Relaxed crystal structures

CuTaS3 (P-1), relaxed in r2SCAN:
{"group": "P-1", "cell": {"a": 6.148, "b": 6.156, "c": 6.267, "alpha": 79.99, "beta": 69.2, "gamma": 60.22}, "sites": [["Cu", "2i", 0.1335, 0.4964, 0.1353], ["Ta", "2i", 0.3209, 0.85, 0.5127], ["S", "2i", 0.0918, 0.8423, 0.2634], ["S", "2i", 0.2696, 0.4988, 0.7402], ["S", "2i", 0.4365, 0.1493, 0.2595]]}

AuVO3 (Pbcm), relaxed in r2SCAN:
{"group": "Pbcm", "cell": {"a": 6.404, "b": 8.901, "c": 5.742}, "sites": [["Au", "4d", 0.788, 0.2852, 0.25], ["V", "4d", 0.2405, 0.142, 0.25], ["O", "4d", -0.0174, 0.1081, 0.25], ["O", "4d", 0.3717, 0.9795, 0.25], ["O", "4c", 0.3021, 0.25, 0]]}

AgTaS3 (Pnma), relaxed in r2SCAN:
{"group": "Pnma", "cell": {"a": 10.393, "b": 3.528, "c": 12.567}, "sites": [["Ta", "4c", 0.0988, 0.75, 0.1261], ["Ag", "4c", 0.2417, 0.25, 0.291], ["S", "4c", 0.9294, 0.25, 0.0906], ["S", "4c", 0.2539, 0.25, 0.0876], ["S", "4c", 0.0632, 0.75, 0.3034]]}
